Relaxed structures from a DFT study of an ordered monolayer of the alkene C14H28 (Si-H* + R-CH=CH2 → Si-CH2CH2R*, R = dodecyl) on Si(111), with one H on each top Si atom

They can include metastable forms, forms that only their symmetry keeps from distorting, and reference structures, such as a clean host or a free molecule. Many lattices were held, and may come from another functional. Learned potentials proposed many of the starting structures, and made any amorphous part.

A slab (28 C, 62 H and 18 Si atoms), relaxed in rev-vdW-DF2 with the first 9 atoms held:
108
Lattice="-5.7655 3.3287 0 -5.7655 -3.3287 0 0 0 48" pbc="T T F"
H -3.844 -2.219 1
H -5.766 1.11 1
H -1.922 1.11 1
Si -3.844 -2.219 2.496
Si -5.766 1.11 2.496
Si -1.922 1.11 2.496
Si -7.687 0 3.28
Si -3.844 0 3.28
Si 0 0 3.28
Si -7.703 0.005 5.631
Si -3.824 -0.001 5.644
Si -5.77 3.325 5.634
Si -5.77 -1.096 6.375
Si -3.857 2.219 6.442
Si -7.668 2.205 6.471
Si -5.785 -1.076 8.706
Si -3.866 2.218 8.806
Si -7.645 2.2 8.852
Si -7.674 -2.207 9.522
Si -3.886 -2.177 9.5
Si -5.725 1.057 9.695
H -4.024 -2.049 10.997
C -7.677 -2.125 11.425
H -7.917 0.027 11.534
H -9.409 -0.859 11.623
C -5.516 0.774 11.621
H -6.635 -2.176 11.787
H -2.414 0.303 11.819
H -4.436 0.638 11.792
H -5.965 -0.201 11.862
C -8.364 -0.885 11.964
H -5.63 2.841 12.22
H -7.161 1.993 12.264
C -6.092 1.881 12.513
C -8.345 -0.793 13.478
H -8.586 1.347 13.549
H -10.092 0.462 13.561
H -7.301 -0.808 13.841
H -3.044 1.626 13.903
C -9.068 0.45 13.971
C -5.98 1.753 14.049
H -6.197 -2.778 14.368
H -1.941 -0.324 14.377
H -6.438 0.811 14.389
H -4.923 1.693 14.353
C -0.898 -0.38 14.737
H -5.105 -1.498 15.515
H -3.592 -0.62 15.513
C -9.125 0.565 15.485
C -4.088 -1.507 15.943
H -9.616 -0.333 15.904
H -8.1 0.548 15.896
C -0.91 -0.347 16.275
H -6.91 -1.528 16.419
H -2.656 0.925 16.42
H -7.159 2.072 16.669
H -5.644 2.95 16.663
C -1.629 0.896 16.825
C -4.169 -1.363 17.457
H -5.913 -0.09 17.462
H -4.397 0.784 17.464
H -4.667 -2.251 17.885
H -3.15 -1.375 17.883
C -4.898 -0.099 17.897
C -7.458 -2.323 18.356
H -9.204 -1.041 18.43
H -7.688 -0.169 18.433
H -6.437 -2.344 18.773
H -2.188 0.112 18.773
C -8.184 -1.063 18.851
C -4.988 0.054 19.411
H -6.73 1.333 19.418
H -5.211 2.204 19.423
H -5.49 -0.831 19.841
H -3.972 0.041 19.843
C -5.715 1.32 19.852
C -8.263 -0.931 20.378
H -10.006 0.355 20.441
H -8.487 1.223 20.448
H -7.244 -0.953 20.801
H -2.996 1.507 20.798
C -8.987 0.331 20.864
H -6.025 -3.038 21.395
H -1.78 -0.577 21.387
C -5.805 1.469 21.368
H -6.309 0.584 21.794
H -4.789 1.451 21.8
C -6.529 2.734 21.819
C -9.065 0.458 22.391
H -5.04 -1.584 22.469
H -3.521 -0.718 22.476
H -9.565 -0.433 22.807
H -8.046 0.433 22.813
C -4.02 -1.611 22.888
C -0.851 -0.454 23.337
H -6.838 -1.617 23.397
H -2.602 0.84 23.388
C -1.576 0.813 23.779
H -7.12 1.989 23.756
H -5.601 2.854 23.764
C -4.093 -1.496 24.417
H -5.852 -0.197 24.564
H -4.312 0.679 24.579
H -4.596 -2.389 24.828
H -3.071 -1.519 24.835
C -4.812 -0.24 24.92
H -1.632 0.899 24.877
H -4.838 -0.213 26.021

A slab (28 C, 62 H and 18 Si atoms), relaxed in rev-vdW-DF2 with the first 9 atoms held:
108
Lattice="-5.7655 3.3287 0 -5.7655 -3.3287 0 0 0 48" pbc="T T F"
H -3.844 -2.219 1
H -5.766 1.11 1
H -1.922 1.11 1
Si -3.844 -2.219 2.496
Si -5.766 1.11 2.496
Si -1.922 1.11 2.496
Si -7.687 0 3.28
Si -3.844 0 3.28
Si 0 0 3.28
Si -11.526 0.001 5.635
Si -7.687 -0.012 5.632
Si -3.856 -0.005 5.642
Si -7.685 2.211 6.392
Si -3.843 2.217 6.437
Si -5.776 -1.117 6.459
Si -1.889 -1.075 8.729
Si -9.579 -1.081 8.798
Si -5.767 -1.069 8.831
Si -3.809 -2.177 9.538
Si -1.922 1.105 9.6
Si -5.742 1.171 9.59
H -9.541 1.142 11.053
H -3.255 0.471 11.537
C -2.17 0.659 11.455
C -5.834 0.973 11.496
H -1.715 -0.338 11.576
H -5.359 -0.008 11.692
H -6.91 0.806 11.697
H -4.205 2.09 12.425
H -5.713 2.971 12.402
H -6.385 -1.62 12.549
H -7.929 -0.77 12.522
C -5.293 1.963 12.536
C -7.478 -1.776 12.605
C -5.626 1.428 13.934
H -1.638 -0.067 14.025
H -5.212 0.404 14.022
H -3.155 0.802 14.024
C -2.064 0.948 13.963
H -6.724 1.294 14.004
H -6.259 -1.416 15.106
H -9.825 -0.936 15.085
H -7.783 -0.536 15.104
H -11.339 -0.057 15.08
C -5.151 2.255 15.128
C -7.357 -1.556 15.159
H -1.544 0.108 16.528
H -5.116 0.568 16.48
H -3.057 0.983 16.529
C -1.964 1.126 16.49
H -6.637 1.447 16.476
C -5.539 1.592 16.452
C -7.278 -1.424 17.723
H -6.179 -1.284 17.696
H -9.774 -0.833 17.689
H -7.703 -0.401 17.697
H -11.291 0.04 17.69
C -5.101 2.351 17.704
C -7.678 -2.115 19.024
H -1.494 0.194 19.038
H -5.081 0.623 19.008
H -3.006 1.071 19.039
H -6.604 1.502 19.011
C -5.506 1.646 19
C -7.247 -1.374 20.287
H -6.148 -1.234 20.28
H -9.75 -0.802 20.262
H -7.671 -0.351 20.283
H -11.263 0.074 20.264
C -5.077 2.384 20.269
C -7.663 -2.095 21.568
H -1.478 0.214 21.567
H -5.067 0.643 21.557
H -2.99 1.091 21.569
H -6.589 1.524 21.559
C -5.491 1.667 21.555
C -7.242 -1.374 22.846
H -6.144 -1.234 22.847
H -9.743 -0.792 22.836
H -7.665 -0.35 22.848
H -11.258 0.082 22.837
C -5.07 2.393 22.834
C -7.665 -2.102 24.121
H -1.48 0.207 24.119
H -5.07 0.632 24.09
H -2.992 1.087 24.12
H -6.593 1.511 24.091
C -5.494 1.656 24.104
C -7.241 -1.376 25.395
H -6.143 -1.237 25.389
H -9.767 -0.839 25.435
H -7.663 -0.352 25.39
H -11.283 0.037 25.434
C -5.094 2.348 25.408
H -5.126 0.543 26.587
H -6.645 1.425 26.587
C -5.549 1.563 26.64
C -7.657 -2.091 26.679
H -1.473 0.219 26.681
H -2.984 1.098 26.68
C -7.228 -1.351 27.946
H -6.132 -1.232 27.986
H -7.664 -0.338 27.983
C -5.182 2.196 27.981
H -4.094 2.297 28.097
H -5.614 3.201 28.087
H -5.549 1.585 28.822
H -7.542 -1.885 28.856

A slab (28 C, 62 H and 18 Si atoms), relaxed in rev-vdW-DF2 with the first 9 atoms held:
108
Lattice="-5.7655 3.3287 0 -5.7655 -3.3287 0 0 0 48" pbc="T T F"
H -3.844 -2.219 1
H -5.766 1.11 1
H -1.922 1.11 1
Si -3.844 -2.219 2.496
Si -5.766 1.11 2.496
Si -1.922 1.11 2.496
Si -7.687 0 3.28
Si -3.844 0 3.28
Si 0 0 3.28
Si -7.685 0.001 5.636
Si -3.844 -0.005 5.636
Si -0.004 0.002 5.637
Si -5.766 -1.108 6.44
Si -7.688 2.216 6.439
Si -3.844 2.218 6.412
Si -5.754 -1.112 8.803
Si -7.682 2.206 8.802
Si -3.866 2.231 8.758
Si -1.936 1.114 9.539
Si -9.598 1.114 9.597
Si -5.765 1.095 9.594
H -1.947 1.121 11.054
C -9.674 0.89 11.497
C -5.607 1.282 11.492
H -4.982 -2.619 11.701
H -9.19 -0.089 11.683
H -4.518 1.357 11.676
H -5.99 2.301 11.689
H -3.838 -0.461 12.441
H -2.306 -1.298 12.457
H -5.785 -0.669 12.466
H -7.278 0.235 12.452
C -3.391 -1.458 12.557
C -6.191 0.349 12.56
C -3.733 -2.055 13.93
C -5.838 0.956 13.926
H -4.83 -2.206 13.974
H -9.077 0.249 13.973
H -4.739 1.102 13.961
H -6.254 1.983 13.961
C -3.289 -1.288 15.173
H -2.197 -1.147 15.163
H -5.853 -0.815 15.178
H -3.714 -0.271 15.166
H -7.367 0.065 15.18
C -6.274 0.203 15.179
H -4.745 1.089 16.432
H -6.264 1.967 16.437
H -4.803 -2.163 16.455
C -3.705 -2.015 16.458
H -9.048 0.29 16.451
C -5.843 0.942 16.45
C -3.292 -1.303 17.745
H -2.2 -1.154 17.751
H -5.821 -0.772 17.768
H -3.717 -0.286 17.757
H -7.332 0.107 17.777
C -6.24 0.247 17.751
H -4.811 -2.19 19.016
C -3.712 -2.045 19.016
H -9.055 0.26 19.006
C -5.794 1.002 19.005
H -4.696 1.148 18.982
H -6.217 2.026 18.993
C -3.288 -1.329 20.298
H -2.196 -1.187 20.295
H -5.768 -0.719 20.312
H -3.705 -0.308 20.304
H -7.282 0.151 20.321
C -6.19 0.299 20.303
H -4.8 -2.2 21.587
C -3.702 -2.054 21.579
H -9.043 0.251 21.581
C -5.756 1.04 21.567
H -4.658 1.186 21.556
H -6.18 2.064 21.563
C -3.271 -1.317 22.847
H -2.179 -1.17 22.832
H -5.748 -0.7 22.849
H -3.691 -0.299 22.839
H -7.259 0.174 22.856
C -6.167 0.319 22.851
C -3.67 -2.021 24.144
C -5.745 1.038 24.133
H -4.646 1.181 24.135
H -6.166 2.063 24.14
H -4.767 -2.17 24.164
H -9.008 0.285 24.159
C -3.228 -1.26 25.395
H -2.137 -1.114 25.368
H -5.754 -0.724 25.385
H -3.651 -0.243 25.373
H -7.265 0.153 25.387
C -6.172 0.295 25.4
H -4.712 -2.088 26.731
C -3.617 -1.942 26.707
H -8.96 0.365 26.725
C -5.767 0.994 26.698
H -4.671 1.138 26.708
H -6.188 2.016 26.707
C -3.165 -1.166 27.946
H -2.075 -1.035 27.961
H -5.76 -0.768 27.99
H -3.608 -0.162 27.973
H -7.297 0.099 27.975
C -6.207 0.234 27.952
H -3.451 -1.681 28.877
H -5.917 0.764 28.873

A slab (28 C, 64 H and 24 Si atoms), relaxed in rev-vdW-DF2 with the first 12 atoms held:
116
Lattice="7.6873 0 0 3.8437 6.6574 0 0 0 48" pbc="T T F"
H 1.922 1.11 1
H 5.766 1.11 1
H 3.844 4.438 1
H 7.687 4.438 1
Si 1.922 1.11 2.496
Si 5.766 1.11 2.496
Si 3.844 4.438 2.496
Si 7.687 4.438 2.496
Si 0 0 3.28
Si 3.844 0 3.28
Si 1.922 3.329 3.28
Si 5.766 3.329 3.28
Si 0.009 0.003 5.643
Si 5.775 3.332 5.644
Si 9.601 3.322 5.63
Si 7.678 6.651 5.63
Si 3.843 2.217 6.393
Si 9.608 5.545 6.393
Si 7.689 2.217 6.464
Si 5.767 5.546 6.464
Si 3.842 2.211 8.732
Si 9.607 5.539 8.732
Si 7.704 2.234 8.84
Si 5.782 5.564 8.84
Si 5.751 1.093 9.509
Si 3.828 4.422 9.508
Si 1.958 1.136 9.616
Si 7.722 4.464 9.616
H 5.625 1.024 11.011
H 3.702 4.354 11.01
C 2.05 1.133 11.534
H 6.088 3.158 11.544
C 7.815 4.462 11.534
H 4.168 6.487 11.543
H 2.864 0.443 11.826
H 8.628 3.772 11.826
H 2.351 2.132 11.903
H 8.116 5.461 11.903
H 7.651 1.482 11.996
H 5.729 4.811 11.997
C 0.713 0.682 12.132
C 6.478 4.011 12.133
H 5.052 2.018 13.249
H 3.132 5.345 13.249
C 0.727 0.25 13.6
C 6.492 3.579 13.601
H 6.253 0.202 13.782
H 7.348 2.902 13.782
H 4.331 3.532 13.785
H 5.427 6.232 13.783
C 5.19 2.857 13.961
C 10.956 6.185 13.96
H 0.884 1.123 14.263
H 6.651 4.452 14.264
H 3.924 0.591 14.878
H 9.689 3.921 14.876
H 2.987 1.989 15.403
C 5.13 2.309 15.385
H 8.753 5.318 15.404
C 10.895 5.638 15.384
C 3.91 1.417 15.617
H 6.05 1.733 15.598
C 9.676 4.746 15.617
H 4.129 5.063 15.598
H 5.126 3.144 16.112
H 10.89 6.474 16.11
H 8.471 2.393 16.514
H 6.548 5.722 16.514
H 1.709 0.431 17.016
C 3.837 0.836 17.028
H 7.476 3.76 17.015
C 9.604 4.163 17.026
C 8.417 3.225 17.243
H 2.857 3.623 17.248
C 6.494 6.554 17.244
H 4.777 0.298 17.253
H 3.785 1.663 17.763
H 9.555 4.989 17.763
H 7.232 0.875 18.176
H 5.305 4.205 18.176
H 6.23 2.237 18.677
C 8.354 2.659 18.661
H 4.306 5.568 18.68
C 6.431 5.987 18.661
C 7.178 1.713 18.899
H 1.614 2.135 18.889
C 5.254 5.042 18.899
H 7.378 5.46 18.888
H 2.534 0.167 19.384
H 8.298 3.497 19.383
H 4.113 2.681 19.843
H 9.883 6.008 19.844
H 5.017 0.696 20.345
C 7.135 1.153 20.321
H 3.094 4.026 20.349
C 5.212 4.48 20.321
H 0.402 0.64 20.54
H 6.167 3.966 20.538
C 5.974 0.189 20.566
C 4.051 3.518 20.567
H 7.074 1.99 21.044
H 5.154 5.317 21.044
H 2.931 1.131 21.489
H 8.7 4.46 21.488
C 4.022 2.952 21.987
C 9.786 6.283 21.987
H 1.9 2.444 22.089
H 7.665 5.772 22.086
C 2.881 1.96 22.214
H 4.99 2.464 22.199
C 8.647 5.29 22.213
H 10.754 5.796 22.202
H 5.859 0.458 22.71
H 3.941 3.784 22.711
H 2.915 1.523 23.224
H 8.679 4.853 23.224

A slab (28 C, 64 H and 24 Si atoms), relaxed in rev-vdW-DF2 with the first 12 atoms held:
116
Lattice="-3.8437 6.6574 0 -5.7655 -3.3287 0 0 0 48" pbc="T T F"
H -3.844 -2.219 1
H -5.766 1.11 1
H -1.922 1.11 1
H -3.844 4.438 1
Si -3.844 -2.219 2.496
Si -5.766 1.11 2.496
Si -1.922 1.11 2.496
Si -3.844 4.438 2.496
Si -3.844 0 3.28
Si 0 0 3.28
Si -5.766 3.329 3.28
Si -1.922 3.329 3.28
Si -5.756 -3.324 5.633
Si -3.847 -0.001 5.642
Si -5.754 3.33 5.634
Si -1.922 3.322 5.643
Si -1.91 -1.102 6.416
Si -7.673 2.221 6.416
Si -5.766 -1.112 6.451
Si -3.843 2.214 6.451
Si -5.779 -1.108 8.817
Si -1.896 -1.089 8.767
Si -7.655 2.224 8.766
Si -3.845 2.197 8.818
Si -3.812 4.45 9.518
Si -7.653 4.452 9.52
Si -5.779 1.103 9.626
Si -1.927 1.095 9.631
H -7.558 4.457 11.027
H -3.764 4.516 11.024
C -5.851 1.016 11.545
C -2.027 1.101 11.548
H -5.638 -2.24 11.76
H -5.238 0.141 11.84
H -6.891 0.774 11.839
H -2.285 2.139 11.831
H -4.435 2.63 11.779
H -2.889 0.477 11.852
H -6.083 3.085 12.187
H -4.475 6.237 12.243
C -0.751 0.678 12.287
C -5.347 2.264 12.279
H -4.315 -1.845 13.631
C -0.676 1.156 13.74
H -3.313 3.372 13.667
H -6.725 -1.103 13.78
H -4.411 1.093 13.833
C -4.998 2.03 13.752
C -5.035 -2.329 14.323
H -5.918 1.871 14.348
C -4.171 3.175 14.342
H -8.596 3.257 14.347
H -1.417 0.618 14.366
H -4.767 4.109 14.352
H -2.778 -1.221 15.44
H -7.548 0.634 15.479
C -4.863 -1.713 15.711
H -5.225 -0.666 15.689
H -3.164 1.877 15.742
C -3.632 2.882 15.742
C -3.413 -1.73 16.194
H -6.893 3.882 16.24
C -2.601 3.901 16.224
H -3.058 4.909 16.26
H -5.505 -2.243 16.442
H -4.47 2.83 16.463
H -1.116 -0.61 17.246
H -5.867 1.198 17.285
H -3.562 -0.007 17.493
C -3.209 -1.056 17.551
C -7.775 0.229 17.59
H -1.599 2.529 17.558
C -6.677 1.19 18.041
C -5.599 5.581 18.022
H -7.079 2.223 18.072
H -5.256 4.532 18.106
H -3.847 -1.551 18.31
H -2.817 3.543 18.347
H -4.167 1.781 19.128
H -9.031 3.339 19.055
H -1.845 0.699 19.258
C -1.532 -0.359 19.354
H -5.696 -0.2 19.374
C -6.093 0.834 19.407
C -3.926 6.24 19.835
C -4.988 1.783 19.87
H -5.381 2.819 19.891
H -3.619 5.181 19.945
H -2.192 -0.804 20.125
H -6.905 0.826 20.159
H -7.344 4.008 20.859
H -5.915 -1.952 21.043
H -2.494 2.365 21.021
C -5.613 -3.012 21.155
H -4.032 0.393 21.221
C -4.431 1.426 21.247
C -8.008 3.582 21.638
C -3.34 2.377 21.735
H -7.704 2.522 21.749
H -3.729 3.414 21.732
H -0.511 -0.107 21.934
H -5.259 1.416 21.981
H -5.644 4.684 22.669
H -4.238 -1.286 22.848
H -6.651 -0.302 22.955
C -7.774 4.316 22.959
H -2.41 1.014 23.134
C -2.823 2.041 23.135
C -6.32 4.253 23.427
C -1.76 3.023 23.626
H -6.003 3.21 23.598
H -7.925 0.722 23.659
H -8.436 3.886 23.735
H -3.674 2.027 23.841
H -6.169 4.809 24.366
H -7.169 -0.559 24.637

A slab (28 C, 64 H and 24 Si atoms), relaxed in rev-vdW-DF2 with the first 12 atoms held:
116
Lattice="7.6873 0 0 3.8437 6.6574 0 0 0 48" pbc="T T F"
H 1.922 1.11 1
H 5.766 1.11 1
H 3.844 4.438 1
H 7.687 4.438 1
Si 1.922 1.11 2.496
Si 5.766 1.11 2.496
Si 3.844 4.438 2.496
Si 7.687 4.438 2.496
Si 0 0 3.28
Si 3.844 0 3.28
Si 1.922 3.329 3.28
Si 5.766 3.329 3.28
Si 0.008 0.007 5.643
Si 5.773 3.335 5.642
Si 9.6 3.325 5.629
Si 7.678 6.653 5.629
Si 3.842 2.22 6.392
Si 9.608 5.549 6.392
Si 7.687 2.222 6.463
Si 5.765 5.55 6.463
Si 3.836 2.222 8.731
Si 9.601 5.551 8.731
Si 7.709 2.226 8.839
Si 5.788 5.554 8.838
Si 5.745 1.105 9.507
Si 3.823 4.434 9.507
Si 1.962 1.127 9.615
Si 7.727 4.456 9.615
H 5.624 1.033 11.01
H 3.703 4.363 11.01
C 2.012 1.212 11.532
C 7.778 4.542 11.532
H 7.699 0.385 11.566
H 5.778 3.716 11.566
H 1.827 2.264 11.821
H 7.596 5.594 11.821
H 3.028 0.971 11.899
H 8.794 4.299 11.897
H 7.024 2.568 12.008
H 5.103 5.896 12.009
C 0.951 0.29 12.144
C 6.717 3.62 12.145
H 6.211 0.085 13.291
H 4.289 3.413 13.289
C 0.604 0.528 13.617
C 6.37 3.857 13.617
H 8.151 1.611 13.795
H 5.229 2.025 13.827
H 6.229 4.94 13.796
H 3.306 5.353 13.827
C 5.088 3.11 13.995
C 10.854 6.438 13.997
H 1.445 0.22 14.269
H 7.21 3.55 14.27
H 2.504 3.183 14.931
H 8.27 6.518 14.932
C 6.523 0.018 15.424
C 4.6 3.349 15.422
H 3.231 1.67 15.468
H 8.993 5.001 15.463
H 6.502 1.105 15.63
H 4.577 4.436 15.627
C 3.212 2.757 15.671
C 8.977 6.087 15.67
H 5.323 2.924 16.147
H 11.088 6.249 16.147
H 8.264 2.927 16.579
H 6.344 6.26 16.578
H 1.251 1.377 17.081
C 2.681 3.005 17.081
H 7.012 4.707 17.078
C 8.447 6.331 17.082
H 4.62 0.759 17.299
C 8.958 2.46 17.306
H 2.695 4.09 17.294
C 7.035 5.79 17.305
H 3.371 2.55 17.819
H 9.135 5.871 17.817
H 6.334 2.614 18.248
H 4.411 5.945 18.248
H 7.015 1.066 18.745
C 8.442 2.695 18.725
H 5.092 4.396 18.745
C 6.52 6.024 18.725
H 2.697 0.45 18.949
H 8.461 3.778 18.949
C 7.035 2.149 18.968
C 5.113 5.479 18.968
H 1.454 2.231 19.448
H 7.22 5.559 19.446
H 4.422 2.315 19.914
H 10.189 5.644 19.915
H 5.094 0.767 20.423
C 6.53 2.389 20.391
H 3.174 4.097 20.424
C 4.609 5.718 20.391
H 0.788 0.145 20.61
C 5.121 1.851 20.638
H 6.553 3.473 20.609
C 3.2 5.181 20.639
H 7.23 1.925 21.112
H 5.31 5.255 21.112
H 2.492 2.024 21.562
H 8.257 5.355 21.563
C 4.613 2.105 22.058
C 10.379 5.433 22.059
H 3.149 0.49 22.164
H 8.914 3.819 22.159
C 3.196 1.583 22.287
H 4.651 3.19 22.264
C 8.961 4.911 22.287
H 10.417 6.518 22.267
H 5.304 1.638 22.784
H 3.382 4.965 22.784
H 2.829 1.824 23.297
H 8.595 5.148 23.298

A slab (28 C, 66 H and 30 Si atoms), relaxed in rev-vdW-DF2 with the first 15 atoms held:
124
Lattice="-7.6874 6.6574 0 -5.7655 -3.3287 0 0 0 48" pbc="T T F"
H -3.844 -2.219 1
H -9.609 1.11 1
H -5.766 1.11 1
H -1.922 1.11 1
H -7.687 4.438 1
Si -3.844 -2.219 2.496
Si -9.609 1.11 2.496
Si -5.766 1.11 2.496
Si -1.922 1.11 2.496
Si -7.687 4.438 2.496
Si -7.687 0 3.28
Si -3.844 0 3.28
Si 0 0 3.28
Si -9.609 3.329 3.28
Si -5.766 3.329 3.28
Si -7.685 -0.006 5.638
Si -3.848 0 5.636
Si -9.609 3.326 5.639
Si -5.771 3.333 5.637
Si -7.687 6.656 5.635
Si -5.761 -1.118 6.438
Si -1.923 -1.107 6.424
Si -11.532 2.223 6.438
Si -7.686 2.212 6.433
Si -3.85 2.223 6.423
Si -5.75 -1.097 8.797
Si -1.93 -1.095 8.779
Si -7.684 2.212 8.792
Si -3.867 2.232 8.777
Si -11.536 2.253 8.799
Si -1.937 1.135 9.539
Si -7.693 4.44 9.527
Si -3.824 -2.193 9.622
Si -9.619 1.12 9.557
Si -5.764 1.116 9.594
H -2.008 1.134 11.049
H -7.714 4.404 11.033
H -9.62 1.102 11.07
C -5.75 0.903 11.493
H -13.255 3.232 11.471
C -11.399 4.369 11.534
H -6.256 -0.068 11.649
H -10.573 3.661 11.745
H -4.698 0.744 11.803
H -3.392 -1.315 11.95
H -7.377 2.275 11.994
C -5.015 -2.784 12.183
H -5.683 -1.926 12.377
C -6.404 1.947 12.408
H -5.77 2.851 12.461
H -7.812 -0.275 12.974
H -8.442 5.118 13.057
H -11.766 2.278 13.304
C -12.527 3.067 13.471
C -6.625 1.355 13.808
C -7.797 0.367 13.876
H -8.754 0.927 13.859
C -8.074 5.736 13.901
H -1.162 -0.147 14.065
H -5.698 0.837 14.117
H -3.217 1.221 14.304
H -12.13 3.712 14.279
H -9.291 3.317 14.412
H -6.787 2.16 14.547
H -6.792 -1.113 15.082
C -7.737 -0.533 15.109
H -7.041 4.229 15.054
C -7.956 4.847 15.139
C -3.148 1.831 15.228
H -4.093 2.407 15.283
C -9.164 3.931 15.326
H -10.084 4.543 15.406
H -4.313 -0.672 15.685
H -10.341 1.452 15.761
H -7.679 0.09 16.024
H -7.812 5.471 16.043
H -2.099 0.325 16.375
C -3.04 0.907 16.442
H -8.12 2.423 16.472
C -9.056 3.009 16.539
C -4.217 -0.052 16.6
H -5.158 0.528 16.67
C -10.241 2.056 16.685
H -11.177 2.642 16.763
H -5.385 -2.535 17.09
H -5.64 2.883 17.136
H -2.946 1.522 17.359
H -8.961 3.619 17.459
H -3.156 -1.552 17.742
C -4.09 -0.963 17.819
H -9.184 0.54 17.812
C -10.12 1.125 17.891
C -5.274 -1.912 18
H -6.209 -1.324 18.075
C -5.537 3.5 18.051
H -6.474 4.085 18.126
H -6.693 1.001 18.547
H -8.369 5.596 18.524
H -3.978 -0.341 18.729
H -10.017 1.731 18.812
H -11.894 3.25 19.14
C -5.139 -2.816 19.224
H -4.473 2 19.192
C -5.409 2.587 19.269
C -8.242 6.224 19.427
H -1.489 0.154 19.517
C -6.589 1.635 19.45
H -7.527 2.22 19.517
H -7.756 -0.862 19.97
H -9.442 3.751 19.978
H -5.016 -2.189 20.129
H -5.298 3.208 20.18
H -5.521 0.164 20.619
H -7.163 4.727 20.551
C -6.462 0.741 20.684
C -8.09 5.323 20.653
C -7.643 -0.212 20.854
C -9.283 4.393 20.861
H -8.587 0.344 20.975
H -10.212 4.967 21.018
H -7.948 5.954 21.549
H -6.365 1.379 21.583
H -7.521 -0.863 21.734
H -9.143 3.734 21.733

A slab (28 C, 66 H and 30 Si atoms), relaxed in rev-vdW-DF2 with the first 15 atoms held:
124
Lattice="-7.6874 6.6574 0 -5.7655 -3.3287 0 0 0 48" pbc="T T F"
H -3.844 -2.219 1
H -9.609 1.11 1
H -5.766 1.11 1
H -1.922 1.11 1
H -7.687 4.438 1
Si -3.844 -2.219 2.496
Si -9.609 1.11 2.496
Si -5.766 1.11 2.496
Si -1.922 1.11 2.496
Si -7.687 4.438 2.496
Si -7.687 0 3.28
Si -3.844 0 3.28
Si 0 0 3.28
Si -9.609 3.329 3.28
Si -5.766 3.329 3.28
Si -7.687 0.001 5.638
Si -3.847 -0.007 5.639
Si -0.01 0.004 5.638
Si -9.606 3.331 5.634
Si -5.765 3.329 5.635
Si -5.77 -1.108 6.446
Si -11.532 2.227 6.409
Si -7.684 2.221 6.432
Si -3.842 2.215 6.423
Si -9.612 5.544 6.442
Si -5.768 -1.108 8.81
Si -1.927 -1.094 8.804
Si -7.677 2.233 8.793
Si -3.828 2.216 8.777
Si -11.525 2.257 8.755
Si -9.616 1.118 9.508
Si -7.665 4.462 9.54
Si -3.847 -2.205 9.609
Si -5.753 1.123 9.561
Si -1.922 1.118 9.606
H -9.648 1.107 11.012
H -7.605 4.458 11.048
H -5.745 1.15 11.074
C -2.042 0.931 11.504
C -11.675 4.306 11.515
H -2.835 0.173 11.64
H -9.867 3.116 11.642
H -12.457 3.539 11.662
H -4.401 -1.416 11.937
H -1.11 0.451 11.859
H -3.249 2.679 11.977
C -10.388 3.884 12.239
H -7.291 -0.446 12.312
H -9.693 4.741 12.291
C -8.124 -1.172 12.369
H -5.651 4.785 12.874
H -4.127 0.34 13.186
C -10.599 3.313 13.649
H -6.864 5.863 13.577
C -11.598 2.154 13.716
C -2.611 1.758 13.83
C -3.93 1.006 14.047
H -9.619 2.964 14.025
H -4.774 1.722 14.067
H -1.772 1.12 14.165
H -6.915 3.023 14.294
H -10.924 4.114 14.339
H -5.256 -1.365 14.537
H -8.351 -0.673 14.476
C -5.77 4.707 15.031
H -10.559 0.861 15.104
C -6.902 3.692 15.18
H -7.871 4.229 15.166
H -3.014 -0.48 15.306
C -3.926 0.149 15.313
C -5.145 -0.758 15.458
H -6.066 -0.148 15.528
H -8.056 1.241 15.732
H -0.484 0.026 15.882
H -11.567 2.087 15.883
H -3.833 0.794 16.208
H -5.853 2.282 16.442
C -6.804 2.851 16.451
H -4.088 -2.247 16.613
C -7.972 1.884 16.631
C -5.042 -1.688 16.667
H -8.92 2.455 16.681
C -6.198 -2.676 16.795
H -7.156 -2.123 16.837
H -3.373 2.755 17.161
H -6.745 3.521 17.331
H -9.235 4.792 17.272
H -4.977 -1.08 17.591
H -6.905 0.416 17.808
C -7.843 1.002 17.872
H -7.049 5.843 17.972
C -8.001 6.406 18.021
C -9.021 0.05 18.069
H -2.428 -0.663 18.222
H -9.958 0.634 18.153
C -9.164 5.429 18.176
H -4.431 0.908 18.604
H -10.31 2.942 18.704
H -7.734 1.644 18.769
H -6.009 -2.954 18.932
H -2.176 1.88 19.192
C -3.105 2.474 19.291
H -8.096 3.968 19.363
C -9.04 4.544 19.416
C -4.286 1.53 19.509
H -5.217 2.119 19.62
C -10.212 3.583 19.603
H -11.155 4.16 19.666
H -5.502 -0.935 20.069
H -5.619 4.423 20.149
H -8.733 -0.23 20.195
H -8.948 5.187 20.313
H -3.2 0.012 20.598
C -4.117 0.618 20.725
H -9.136 2.119 20.774
C -10.077 2.698 20.843
C -5.317 -0.301 20.952
C -11.259 1.748 21.029
H -6.235 0.283 21.132
H -12.2 2.309 21.155
H -3.948 1.241 21.623
H -9.971 3.342 21.736
H -5.167 -0.968 21.816
H -5.366 4.43 21.911
